Relaxed point defects in La2WO6 (Pmn21)

Each is one defect in a periodic cell, named by the atoms that it adds and removes. Nearby atoms may have rearranged, and its site needn't be the most stable one. Unless it was free, the lattice is the bulk crystal's, which may come from another functional.

Cd in place of one La atom (CdLa23O72W12, charge -1), loosely relaxed in r2SCAN:
108
Lattice="0 8.8895 -5.5284 0 8.8895 5.5284 16.5819 0 0" pbc="T T T"
O 8.292 8.815 -5.31
O 1.566 7.859 -4.758
O 15.017 7.857 -4.756
O 3.97 7.111 -4.269
O 12.612 7.108 -4.27
O 6.898 6.981 -4.13
O 9.687 6.982 -4.13
O 4.216 10.121 -4.044
O 12.365 10.121 -4.045
O 1.329 10.849 -3.942
O 15.25 10.846 -3.943
La 0 6.358 -3.333
La 8.292 8.54 -2.777
La 2.586 8.939 -2.767
La 13.988 8.935 -2.769
W 5.489 11.281 -2.84
W 11.093 11.282 -2.84
La 5.265 5.859 -2.596
La 11.316 5.861 -2.597
W 16.58 11.145 -2.624
O 0 3.981 -2.459
O -0.002 8.959 -2.5
O 16.579 12.913 -2.488
O 6.46 3.7 -1.973
O 10.123 3.701 -1.974
O 6.448 12.594 -1.961
O 10.134 12.595 -1.963
O 6.705 9.997 -1.845
O 9.879 9.998 -1.845
O 1.708 6.757 -1.642
O 14.875 6.756 -1.642
O 4.28 10.676 -1.492
O 12.302 10.678 -1.492
O 6.969 6.995 -1.271
O 9.616 6.996 -1.271
O 4.062 7.656 -1.322
O 12.52 7.655 -1.321
O 1.385 10.804 -1.285
O 15.194 10.801 -1.285
O 3.843 5.057 -0.794
O 12.74 5.056 -0.795
O 3.828 13.989 -0.765
O 12.757 13.988 -0.766
La 8.292 2.562 -0.485
La 8.292 11.443 -0.486
W 2.79 6.48 -0.132
W 13.793 6.479 -0.132
W 2.753 15.413 -0.114
W 13.831 15.412 -0.115
La 5.615 8.82 0.02
La 10.968 8.821 0.02
La 5.628 17.723 0.026
La 10.957 17.723 0.025
Cd -0.001 0.445 0.127
W 8.292 6.669 0.093
La 0 9.344 0.116
W 8.293 15.566 0.083
La 2.983 3.02 0.191
La 13.599 3.019 0.19
O 8.293 4.896 0.186
O 8.292 8.811 0.202
La 3.002 11.942 0.192
La 13.58 11.942 0.192
O 8.294 13.793 0.175
O 1.813 5.183 0.76
O 14.77 5.182 0.759
O 1.638 7.803 0.801
O 14.946 7.802 0.801
O 1.797 14.109 0.786
O 14.787 14.107 0.784
O 6.63 2.034 1.236
O 9.953 2.034 1.235
O 4.026 7.056 1.226
O 12.557 7.056 1.226
O 6.639 10.906 1.236
O 9.944 10.906 1.236
O 6.905 6.983 1.405
O 9.68 6.984 1.405
O 4.223 10.11 1.495
O 12.361 10.11 1.495
O 1.348 10.877 1.6
O 15.234 10.877 1.599
O 4.456 3.796 1.981
O 12.127 3.797 1.98
O 4.475 12.687 1.973
O 12.109 12.688 1.973
La 0.001 6.334 2.217
La 8.292 8.557 2.736
O 0.001 8.925 2.745
W 5.495 11.274 2.685
W 11.089 11.274 2.685
La 2.589 8.941 2.815
La 13.994 8.939 2.814
La 5.256 5.858 2.947
La 11.328 5.858 2.946
W 0 11.101 2.969
O 6.704 9.998 3.691
O 9.88 9.998 3.691
O 1.71 6.758 3.877
O 14.874 6.758 3.878
O 4.279 10.687 4.038
O 12.304 10.687 4.038
O 4.061 7.672 4.231
O 12.524 7.672 4.231
O 6.97 7.007 4.254
O 9.615 7.008 4.254
O 1.362 10.666 4.259
O 15.22 10.665 4.258

Cd in place of one La atom (CdLa23O72W12, charge +1), loosely relaxed in r2SCAN:
108
Lattice="0 8.8895 -5.5284 0 8.8895 5.5284 16.5819 0 0" pbc="T T T"
O 8.279 8.82 -5.35
O 14.929 7.805 -4.739
O 12.54 7.062 -4.314
O 3.791 7.22 -4.298
O 6.839 7.003 -4.184
O 9.646 6.983 -4.149
O 0.953 8.291 -4.063
O 4.269 10.118 -4.061
O 12.367 10.128 -4.107
O 15.285 10.964 -3.913
O 1.435 11.054 -3.795
La 16.495 6.231 -3.238
O 0.166 8.829 -2.895
W 5.535 11.285 -2.88
W 11.091 11.289 -2.883
La 8.28 8.577 -2.828
La 13.942 8.945 -2.848
La 11.293 5.84 -2.632
La 5.284 5.87 -2.564
La 2.72 9.067 -2.628
W 0.017 11.219 -2.647
O 0.036 3.959 -2.353
O 16.521 12.949 -2.304
O 6.431 3.733 -1.964
O 10.146 3.708 -1.999
O 6.504 12.599 -2.013
O 10.137 12.594 -1.99
O 6.702 10.008 -1.851
O 9.888 10.005 -1.881
O 14.942 6.89 -1.586
O 12.325 10.685 -1.552
O 1.646 6.891 -1.502
O 4.289 10.737 -1.505
O 12.533 7.647 -1.354
O 15.28 10.476 -1.376
O 6.984 7.006 -1.308
O 9.628 7.017 -1.313
O 4.095 7.644 -1.314
O 1.352 10.679 -1.238
O 12.803 5.075 -0.859
O 3.797 13.878 -0.932
O 3.792 5.072 -0.821
O 12.779 13.925 -0.836
La 8.323 2.59 -0.512
La 8.31 11.46 -0.52
W 2.936 15.294 -0.183
W 2.773 6.479 -0.086
W 13.775 6.513 -0.142
W 13.769 15.363 -0.124
W 8.328 6.689 0.045
La 5.665 8.824 0.007
La 10.965 8.842 -0.034
La 10.935 17.712 -0.009
W 8.276 15.565 0.056
La 2.992 3.021 0.161
La 13.608 3.033 0.157
O 8.304 4.918 0.161
O 8.302 8.825 0.171
La 0.029 9.302 0.216
La 2.967 11.863 0.23
La 13.614 11.894 0.161
O 8.263 13.795 0.155
O 1.823 5.162 0.802
O 14.765 5.197 0.754
O 14.726 14.067 0.815
O 1.862 14.2 0.82
O 14.966 7.762 0.88
O 1.611 7.735 0.982
O 6.686 2.007 1.22
O 9.95 2.023 1.204
O 4.039 7.084 1.224
O 12.553 7.081 1.196
O 6.641 10.941 1.217
O 9.946 10.889 1.219
O 6.926 7.012 1.36
O 9.698 7.001 1.367
O 12.378 10.123 1.428
O 4.224 10.132 1.454
O 15.289 10.867 1.596
O 1.357 10.811 1.658
O 4.531 3.795 1.897
O 12.103 3.804 1.917
O 4.482 12.713 1.931
O 12.113 12.679 1.906
La 16.499 6.28 2.192
W 11.097 11.281 2.648
La 8.325 8.579 2.704
W 5.51 11.305 2.657
La 5.408 5.832 2.812
La 13.908 8.936 2.787
O 16.53 8.874 2.834
La 2.668 8.953 2.814
La 11.291 5.839 2.916
W 16.58 11.08 3.046
O 6.731 10.036 3.655
O 9.891 10.014 3.676
O 14.897 6.774 3.918
O 4.29 10.658 3.998
O 12.318 10.675 3.982
O 6.985 7.03 4.203
O 9.609 6.999 4.236
O 4.141 7.535 4.152
O 12.499 7.619 4.2
O 15.188 10.653 4.247
O 1.351 10.597 4.294
O 1.574 7.145 4.354
Cd 16.482 8.759 5.087
La 5.677 8.866 5.484

Cd in place of one La atom (CdLa23O72W12, charge +3, atomic moments summing to 1.7 μB), loosely relaxed in r2SCAN:
108
Lattice="0 8.8895 -5.5284 0 8.8895 5.5284 16.5819 0 0" pbc="T T T"
La 10.946 8.85 -5.491
O 8.356 8.791 -5.38
O 1.474 7.7 -4.575
O 14.925 7.764 -4.513
O 3.943 7.145 -4.263
O 6.841 7.146 -4.165
O 12.482 7.109 -4.249
O 9.853 10.842 -4.187
O 9.591 6.911 -4.121
O 6.753 10.553 -4.111
O 1.345 10.671 -4.083
O 12.32 10.146 -4.032
O 4.197 10.341 -4.044
O 15.274 10.79 -4.042
La 16.471 6.273 -3.245
La 8.332 8.696 -2.857
La 5.497 5.859 -2.801
La 2.542 8.896 -2.822
W 5.481 10.93 -2.793
W 11.065 11.287 -2.811
La 13.911 8.997 -2.719
W 0.042 11.094 -2.709
O 0.179 12.869 -2.679
O 16.573 8.98 -2.58
O 5.549 12.668 -2.581
La 11.274 5.855 -2.531
O 6.526 3.755 -2.113
O 10.156 3.722 -1.882
O 10.131 12.609 -1.898
O 9.875 10.038 -1.741
O 6.796 10.222 -1.636
O 14.972 6.932 -1.452
O 1.545 7.021 -1.455
O 4.273 10.309 -1.469
O 12.307 10.705 -1.488
O 1.437 10.735 -1.392
O 15.249 10.85 -1.37
O 6.97 7.128 -1.319
O 9.605 7.078 -1.287
O 4.067 7.272 -1.272
O 12.529 7.656 -1.277
O 12.825 5.091 -0.825
O 3.777 13.989 -0.804
O 12.789 13.986 -0.832
La 8.342 2.611 -0.476
La 8.454 11.483 -0.285
W 13.784 6.516 -0.062
W 2.739 6.665 -0.077
La 16.535 9.166 -0.066
W 2.725 15.348 -0.057
La 16.49 0.277 -0.049
Cd 2.792 2.709 -0.008
La 10.971 8.826 0.041
W 13.702 15.411 -0.028
W 8.282 15.621 0.048
O 2.678 4.913 0.149
O 8.244 4.968 0.126
W 8.296 6.746 0.059
La 5.667 8.826 0.078
O 7.988 13.848 0.095
La 13.59 3.065 0.217
O 5.34 3.835 0.22
O 5.422 5.059 0.164
O 8.272 8.847 0.237
La 2.951 11.894 0.199
La 13.574 11.948 0.193
O 1.81 14.024 0.824
O 14.708 5.201 0.875
O 14.659 14.087 0.862
O 1.456 7.488 1.038
O 14.961 7.787 0.975
O 12.545 7.113 1.268
O 3.942 7.28 1.29
O 6.627 10.845 1.268
O 9.658 7.012 1.391
O 6.869 7.053 1.386
O 1.289 10.702 1.443
O 9.89 10.832 1.364
O 4.207 10.157 1.494
O 12.33 10.164 1.505
O 15.235 10.736 1.46
O 12.012 3.81 1.925
O 12.025 12.712 1.943
O 4.431 12.718 2.008
La 16.369 6.33 2.461
La 8.314 8.658 2.719
W 5.472 11.295 2.682
W 11.108 11.293 2.743
La 2.572 8.979 2.799
La 13.881 8.969 2.792
W 16.533 11.07 2.823
La 11.277 5.849 2.934
O 16.549 8.928 2.947
O 16.579 12.836 2.911
La 5.234 6.127 2.974
O 6.724 10.097 3.748
O 9.872 10.054 3.779
O 1.604 6.851 4.037
O 4.279 10.7 4.049
O 14.922 6.983 4.125
O 1.344 10.709 4.119
O 12.307 10.689 4.062
O 15.161 10.785 4.14
O 9.565 6.963 4.226
O 6.899 7.146 4.216
O 3.99 7.701 4.242
O 12.48 7.65 4.256
La 5.622 8.871 5.469

Cd in place of one La atom (CdLa23O72W12, atomic moments summing to 0.8 μB), loosely relaxed in r2SCAN:
108
Lattice="0 8.8895 -5.5284 0 8.8895 5.5284 16.5819 0 0" pbc="T T T"
O 8.292 8.821 -5.327
O 1.561 7.856 -4.743
O 15.022 7.855 -4.741
O 3.964 7.113 -4.269
O 12.619 7.11 -4.273
O 6.898 6.985 -4.141
O 9.686 6.987 -4.141
O 4.224 10.133 -4.077
O 12.358 10.132 -4.078
O 1.332 10.868 -3.96
O 15.249 10.869 -3.96
La -0.001 6.392 -3.353
W 5.493 11.293 -2.862
W 11.089 11.293 -2.863
La 8.29 8.548 -2.789
La 2.636 8.948 -2.797
La 13.946 8.948 -2.797
La 5.269 5.866 -2.601
La 11.313 5.865 -2.603
W -0.001 11.14 -2.64
O -0.001 8.966 -2.546
O -0.001 12.9 -2.437
O 6.451 3.714 -1.979
O 10.13 3.715 -1.981
O 6.446 12.603 -1.975
O 10.137 12.604 -1.976
O 6.7 10.007 -1.866
O 9.882 10.007 -1.866
O 14.933 6.847 -1.574
O 1.645 6.853 -1.568
O 4.274 10.692 -1.517
O 12.308 10.692 -1.518
O 6.968 7.005 -1.283
O 9.615 7.005 -1.284
O 4.047 7.657 -1.311
O 12.534 7.657 -1.313
O 1.387 10.773 -1.307
O 15.194 10.773 -1.307
O 3.801 5.081 -0.815
O 12.779 5.079 -0.816
O 3.804 13.976 -0.783
O 12.786 13.976 -0.791
La 8.292 2.577 -0.5
La 8.291 11.454 -0.505
W 2.776 6.492 -0.113
W 13.805 6.49 -0.116
La -0.001 9.204 -0.061
W 2.756 15.403 -0.112
W 13.829 15.406 -0.115
La 5.632 8.833 -0.005
La 10.95 8.834 -0.006
La 5.646 17.727 0.014
La 10.937 17.727 0.012
W 8.292 6.679 0.082
W 8.292 15.565 0.074
Cd 0.001 0.457 0.177
La 2.993 3.017 0.17
La 13.589 3.017 0.169
O 8.293 4.907 0.173
O 8.291 8.823 0.189
La 2.992 11.931 0.182
La 13.592 11.932 0.182
O 8.294 13.793 0.166
O 1.816 5.167 0.762
O 14.766 5.167 0.76
O 1.802 14.107 0.802
O 14.782 14.108 0.798
O 1.574 7.772 0.905
O 15.004 7.77 0.898
O 6.634 2.046 1.218
O 9.948 2.045 1.217
O 4 7.085 1.238
O 12.581 7.083 1.236
O 6.637 10.926 1.218
O 9.943 10.925 1.218
O 6.899 6.991 1.39
O 9.684 6.992 1.39
O 4.226 10.123 1.463
O 12.355 10.123 1.462
O 1.312 10.761 1.575
O 15.268 10.763 1.576
O 4.464 3.808 1.948
O 12.118 3.807 1.945
O 4.464 12.694 1.962
O 12.116 12.695 1.958
La 0.001 6.237 2.227
La 8.292 8.558 2.728
W 5.5 11.29 2.667
W 11.082 11.29 2.665
O 0.005 8.84 2.832
La 2.673 8.92 2.797
La 13.91 8.92 2.79
La 5.271 5.853 2.944
La 11.312 5.852 2.942
W 0.001 11.12 2.92
O 16.578 12.876 3.031
O 6.703 10.009 3.672
O 9.881 10.01 3.672
O 1.696 6.785 3.899
O 14.892 6.793 3.897
O 4.275 10.682 4.01
O 12.309 10.685 4.007
O 6.973 7.01 4.243
O 9.612 7.01 4.243
O 4.079 7.652 4.232
O 12.506 7.653 4.23
O 1.334 10.617 4.214
O 15.252 10.603 4.214

Cd in place of one La atom (CdLa23O72W12, charge +2, atomic moments summing to 0.9 μB), loosely relaxed in r2SCAN:
108
Lattice="0 8.8895 -5.5284 0 8.8895 5.5284 16.5819 0 0" pbc="T T T"
La 5.656 8.861 -5.478
O 8.309 8.859 -5.293
O 15.056 7.718 -4.511
O 1.593 7.778 -4.428
O 4.032 7.047 -4.288
O 12.583 7.119 -4.321
O 9.707 7.005 -4.158
O 6.912 6.986 -4.139
O 12.335 10.149 -4.13
O 4.215 10.149 -4.03
O 15.298 10.617 -4.015
O 1.247 10.725 -4.037
La 16.486 6.067 -3.465
W 5.502 11.314 -2.864
W 11.08 11.324 -2.899
La 8.292 8.534 -2.778
La 13.79 8.909 -2.802
Cd 2.779 9.002 -2.848
W 0 11.19 -2.727
La 5.283 5.834 -2.623
La 11.259 5.842 -2.594
O 16.472 12.933 -2.543
O 16.474 3.993 -2.329
O 6.444 3.737 -2.009
O 10.136 3.732 -1.979
O 10.162 12.63 -1.978
O 6.722 10.028 -1.895
O 9.899 10.026 -1.894
O 6.47 12.605 -1.929
O 0.948 7.724 -1.809
O 14.919 6.923 -1.599
O 12.333 10.694 -1.571
O 15.295 10.483 -1.48
O 1.32 10.652 -1.478
O 4.319 10.726 -1.49
O 1.379 6.508 -1.447
O 6.879 7.025 -1.264
O 9.554 6.984 -1.301
O 12.463 7.616 -1.332
O 3.737 7.701 -1.22
O 12.856 5.06 -0.875
O 3.696 14.024 -0.877
O 12.818 14.021 -0.919
O 3.783 5.114 -0.801
La 8.272 2.614 -0.491
La 8.316 11.488 -0.524
W 13.83 6.491 -0.149
La 5.637 8.918 -0.069
W 13.762 15.428 -0.145
W 2.771 15.451 -0.057
La 10.914 8.825 -0.018
W 2.967 6.529 0.117
W 8.239 6.696 0.086
O 8.264 8.84 0.124
La 13.513 11.933 0.129
La 3.019 11.953 0.126
O 8.295 13.835 0.115
W 8.318 15.609 0.068
La 2.992 3.025 0.231
La 13.616 3.024 0.159
O 8.237 4.928 0.199
La 0.05 9.37 0.174
O 14.707 14.038 0.704
O 1.786 14.069 0.743
O 14.799 5.196 0.759
O 1.902 5.223 0.937
O 1.689 7.795 0.86
O 15.045 7.775 0.877
O 6.595 2.072 1.188
O 9.942 2.109 1.194
O 12.616 7.1 1.211
O 6.664 10.872 1.237
O 9.896 10.886 1.231
O 6.893 7.046 1.408
O 9.658 7.031 1.364
O 4.155 7.067 1.369
O 4.234 10.129 1.448
O 12.331 10.144 1.407
O 15.243 10.911 1.515
O 1.322 10.957 1.541
O 12.128 3.828 1.923
O 4.509 12.702 1.88
O 12.028 12.717 1.85
O 4.515 3.851 1.956
La 0.001 6.374 2.228
W 11.058 11.305 2.644
La 8.272 8.645 2.677
La 13.884 8.965 2.698
W 5.506 11.292 2.657
O 0.047 9.002 2.774
La 2.702 9.044 2.816
La 11.261 5.88 2.872
W 16.556 11.136 2.927
La 5.398 5.83 3.067
O 6.677 10.042 3.703
O 9.859 10.051 3.677
O 4.248 10.737 4
O 12.309 10.717 3.957
O 15.017 7.04 4.06
O 1.52 7.097 4.135
O 9.609 7.062 4.215
O 12.539 7.668 4.198
O 1.367 10.748 4.198
O 15.19 10.65 4.181
O 6.98 7.102 4.254
O 4.013 7.688 4.273
La 0.036 8.987 5.346
La 10.901 8.878 5.492
